Relaxed structures from a DFT study of an interstitial N2 molecule in amorphous InGaZnO4 (cooled at 270 K/ps)

They can include metastable forms and reference structures, such as a clean host or a free molecule. Learned potentials proposed many of the starting structures, and made any amorphous part.

A periodic cell (Ga24In24N2O96Zn24), relaxed in r2SCAN:
170
Lattice="12.8965 0 0 0 12.8965 0 0 0 12.8965" pbc="T T T"
O 0.59 0.565 0.033
In 6.394 8.115 0.046
In 8.666 0.391 0.11
O 0.646 4.68 0.134
O 12.215 7.136 0.112
In 0.434 8.881 0.127
In 0.026 2.575 0.172
Zn 10.378 7.751 0.152
O 6.216 2.419 0.354
Zn 5.439 4.369 0.418
Ga 3.152 7.427 0.54
In 3.435 11.023 0.51
O 6.836 5.742 0.747
O 10.481 9.587 0.793
Zn 8.592 10.014 0.843
O 5.224 10.119 0.846
Ga 0.233 11.915 0.848
In 11.912 5.373 1.247
O 9.887 5.943 1.171
O 4.785 7.504 1.288
O 8.934 2.04 1.358
O 4.381 0.023 1.524
Zn 3.38 1.872 1.492
O 11.597 3.342 1.621
O 1.781 11.301 1.628
In 6.286 11.736 1.647
O 4.108 3.929 1.693
In 2.166 4.7 1.675
O 1.846 6.789 1.743
O 7.376 8.815 1.731
O 8.497 11.788 1.673
O 1.515 2.608 1.78
In 7.065 2.349 2.215
O 11.916 11.706 2.162
O 12.857 9.07 2.355
Ga 10.276 2.54 2.51
Zn 6.579 5.894 2.605
Zn 4.931 9.019 2.592
Ga 11.14 9.949 2.567
O 6.822 0.467 3.031
Zn 10.053 6.776 3.033
Zn 1.439 10.193 3.143
O 11.935 6.096 3.246
Zn 0.599 7.377 3.169
O 3.128 9.217 3.35
O 10.537 0.903 3.392
O 9.999 8.664 3.437
O 6.713 3.885 3.49
Zn 7.944 8.466 3.498
O 3.531 1.959 3.593
O 8.216 6.449 3.585
O 5.378 11.104 3.562
O 5.047 5.947 3.727
In 8.742 12.41 3.733
O 2.185 4.468 3.805
In 4.744 0.22 3.86
In 1.346 2.296 3.877
In 4.52 3.907 3.878
Ga 11.883 12.536 3.925
O 0.793 0.156 4.022
O 9.703 3.503 3.997
O 10.613 11.125 4.106
O 6.016 8.545 4.421
O 8.014 10.464 4.383
O 12.377 2.962 4.666
Zn 11.688 4.811 4.715
In 8.236 4.798 4.898
O 1.345 7.655 5.006
Ga 6.277 10.327 4.982
Ga 3.024 8.688 5.054
O 0.916 10.433 5.088
Ga 5.559 6.89 5.207
O 5.554 1.699 5.271
O 8.574 0.856 5.397
In 10.434 1.895 5.371
In 9.715 9.775 5.482
Ga 1.576 12.184 5.471
O 3.398 12.595 5.457
In 2.322 5.548 5.563
O 11.628 0.165 5.82
O 3.822 7.14 5.808
O 10.195 5.501 5.919
O 11.484 8.607 5.913
Zn 3.722 1.993 5.964
O 1.671 2.185 6.049
O 3.966 4.074 5.971
O 6.896 6.048 6.106
Ga 0.386 8.916 6.095
Ga 7.139 1.722 6.186
O 0.233 5.051 6.254
Ga 0.096 3.16 6.549
O 8.924 8.086 6.546
O 7.932 3.433 6.608
O 3.371 9.647 6.572
O 6.089 11.12 6.575
Ga 10.522 7.175 6.667
Zn 4.179 11.407 6.867
O 11.146 2.927 7.002
O 9.32 11.122 7.032
O 1.327 12.393 7.267
In 11.063 12.041 7.497
Zn 3.855 8.021 7.623
Zn 6.784 4.748 7.652
O 2.47 5.541 7.669
Ga 7.662 7.374 7.707
Zn 7.547 11.783 7.663
O 6.778 0.896 7.784
In 9.791 4.285 7.832
O 5.873 7.948 7.805
O 0.805 8.323 7.799
Zn 1.905 1.262 7.933
Ga 3.761 4.166 7.915
O 3.785 2.158 8.002
In 0.519 6.231 8.036
O 8.376 5.721 8.344
O 11.38 6.926 8.271
O 0.591 2.792 8.423
O 5.239 4.952 8.63
O 12.28 10.68 8.568
O 4.194 12.416 8.6
Ga 5.22 1.078 8.721
Ga 1.024 11.471 8.841
O 10.678 0.41 9.094
O 7.786 8.478 9.295
In 12.082 8.7 9.338
O 10.438 3.327 9.55
O 3.785 7.798 9.514
Ga 5.838 8.505 9.607
O 2.317 10.43 9.598
O 7.908 11.871 9.553
O 0.935 0.244 9.694
In 12.059 1.821 9.815
Ga 1.32 3.835 9.843
O 3.104 4.1 9.818
O 0.449 5.399 9.934
Ga 3.922 11.24 9.977
Ga 9.216 0.046 10.152
O 5.401 10.217 10.201
O 5.501 1.647 10.445
In 4.419 5.933 10.454
Zn 2.374 8.646 10.488
N 10.485 6.162 10.563
O 10.526 9.128 10.711
O 0.561 8.15 10.85
Ga 8.754 8.613 10.787
Zn 4.117 2.974 10.978
Zn 6.893 11.201 11.05
O 8.511 1.557 11.095
O 0.897 2.55 11.067
O 5.855 7.391 11.101
Ga 9.753 2.99 11.214
N 11.001 5.416 11.176
In 1.991 0.676 11.431
Zn 6.891 2.894 11.376
O 5.421 4.347 11.424
O 3.546 12.101 11.588
Zn 0.87 6.217 11.658
O 9.831 12.166 11.739
O 11.231 2.121 11.819
O 8.485 4.125 11.834
Zn 10.911 10.641 11.926
O 2.884 6.29 11.992
O 7.764 9.707 11.957
O 8.713 7.292 12.122
O 12.785 10.746 12.346
Zn 5.157 0.808 12.424
O 3.426 1.855 12.384
O 6.707 12.5 12.543
O 2.539 9.065 12.695
Ga 8.476 5.607 12.87

A periodic cell (Ga24In24N2O96Zn24), relaxed in HSE06:
170
Lattice="12.8965 0 0 0 12.8965 0 0 0 12.8965" pbc="T T T"
O 0.577 0.57 0.038
In 6.399 8.095 0.042
In 8.644 0.379 0.122
O 12.237 7.13 0.103
Zn 10.396 7.75 0.137
In 0.431 8.885 0.104
In 0.021 2.574 0.172
O 0.644 4.668 0.155
O 6.214 2.437 0.365
Zn 5.432 4.379 0.425
Ga 3.139 7.423 0.523
In 3.433 11.017 0.509
O 6.849 5.735 0.745
O 10.466 9.582 0.802
Zn 8.572 10.002 0.866
O 5.217 10.142 0.88
Ga 0.243 11.919 0.865
In 11.905 5.365 1.236
O 9.9 5.952 1.153
O 4.775 7.512 1.246
O 8.926 2.012 1.371
O 4.382 0.049 1.54
Zn 3.368 1.875 1.498
O 11.572 3.337 1.596
O 1.799 11.325 1.633
O 4.086 3.932 1.692
In 2.148 4.684 1.7
O 1.861 6.762 1.737
O 7.369 8.772 1.727
In 6.261 11.764 1.664
O 8.465 11.782 1.683
O 1.502 2.603 1.806
In 7.066 2.349 2.216
O 11.938 11.694 2.184
O 12.865 9.065 2.338
Ga 10.273 2.528 2.509
Zn 6.618 5.878 2.608
Zn 4.933 8.996 2.581
Ga 11.149 9.943 2.565
O 6.827 0.483 3.034
Zn 10.066 6.778 3.028
Zn 0.608 7.367 3.149
Zn 1.454 10.181 3.125
O 11.942 6.08 3.227
O 10.54 0.896 3.394
O 10.005 8.663 3.434
O 3.141 9.211 3.355
O 6.703 3.875 3.485
Zn 7.953 8.46 3.498
O 3.538 1.977 3.626
O 8.239 6.432 3.59
O 5.394 11.141 3.585
O 5.059 5.953 3.696
In 8.737 12.406 3.733
O 2.187 4.476 3.82
In 4.75 0.237 3.88
In 1.348 2.289 3.899
In 4.508 3.934 3.864
Ga 11.879 12.53 3.94
O 9.692 3.485 3.995
O 0.783 0.161 4.056
O 10.607 11.121 4.1
O 6.022 8.549 4.413
O 8.025 10.464 4.392
O 12.382 2.965 4.666
Zn 11.693 4.815 4.723
In 8.237 4.786 4.896
O 1.35 7.649 4.995
Ga 6.286 10.329 4.979
Ga 3.022 8.683 5.055
O 0.937 10.416 5.086
Ga 5.56 6.888 5.179
O 5.566 1.67 5.294
O 8.581 0.853 5.391
In 10.436 1.886 5.363
In 9.725 9.78 5.484
Ga 1.587 12.164 5.474
O 3.399 12.584 5.454
In 2.323 5.545 5.572
O 11.601 0.153 5.831
O 3.828 7.133 5.794
O 10.194 5.503 5.923
O 11.482 8.601 5.903
Zn 3.734 2.021 5.958
O 3.98 4.087 5.965
O 1.667 2.215 6.061
O 6.889 6.037 6.069
Ga 0.382 8.901 6.08
Ga 7.151 1.709 6.196
O 0.228 5.059 6.264
Ga 0.084 3.172 6.551
O 7.929 3.432 6.605
O 8.933 8.094 6.552
O 3.395 9.642 6.559
O 6.106 11.092 6.585
Ga 10.522 7.174 6.671
Zn 4.2 11.41 6.864
O 11.13 2.936 6.978
O 9.34 11.11 7.039
O 1.328 12.394 7.264
In 11.059 12.045 7.515
Zn 6.764 4.788 7.628
Zn 3.896 8.031 7.607
O 2.453 5.52 7.66
Ga 7.688 7.397 7.729
Zn 7.558 11.763 7.68
O 6.786 0.895 7.795
In 9.753 4.257 7.81
O 5.899 7.936 7.823
O 0.801 8.319 7.783
Zn 1.896 1.271 7.92
Ga 3.756 4.163 7.917
O 3.79 2.158 7.995
In 0.517 6.239 8.038
O 8.377 5.726 8.317
O 11.391 6.964 8.269
O 0.564 2.789 8.428
O 5.229 4.943 8.636
O 12.287 10.691 8.569
O 4.215 12.413 8.61
Ga 5.224 1.082 8.722
Ga 1.031 11.483 8.839
O 10.69 0.4 9.117
O 7.793 8.49 9.311
In 12.081 8.718 9.33
O 10.401 3.311 9.524
O 3.798 7.795 9.501
Ga 5.843 8.508 9.617
O 2.321 10.438 9.589
O 7.924 11.869 9.572
O 0.954 0.249 9.696
In 12.051 1.832 9.816
Ga 1.312 3.83 9.839
O 3.091 4.09 9.809
O 0.454 5.399 9.924
Ga 3.92 11.246 9.985
Ga 9.224 0.048 10.174
O 5.394 10.217 10.209
O 5.499 1.661 10.443
In 4.419 5.937 10.445
Zn 2.366 8.638 10.447
N 10.461 6.144 10.525
O 10.53 9.139 10.71
O 0.554 8.17 10.832
Ga 8.76 8.626 10.797
Zn 4.109 2.979 10.979
O 8.512 1.55 11.111
O 0.892 2.549 11.068
N 10.993 5.423 11.143
O 5.853 7.39 11.101
Zn 6.894 11.196 11.06
Ga 9.741 2.985 11.198
In 1.976 0.674 11.442
Zn 6.882 2.908 11.384
O 5.396 4.36 11.432
O 3.515 12.087 11.596
Zn 0.866 6.214 11.652
O 11.24 2.156 11.794
O 8.489 4.127 11.831
O 9.828 12.178 11.765
Zn 10.903 10.644 11.944
O 2.871 6.324 11.951
O 7.758 9.698 11.97
O 8.727 7.29 12.109
Zn 5.155 0.827 12.435
O 3.413 1.846 12.377
O 12.774 10.749 12.375
O 6.695 12.505 12.556
O 2.521 9.069 12.717
Ga 8.484 5.612 12.859
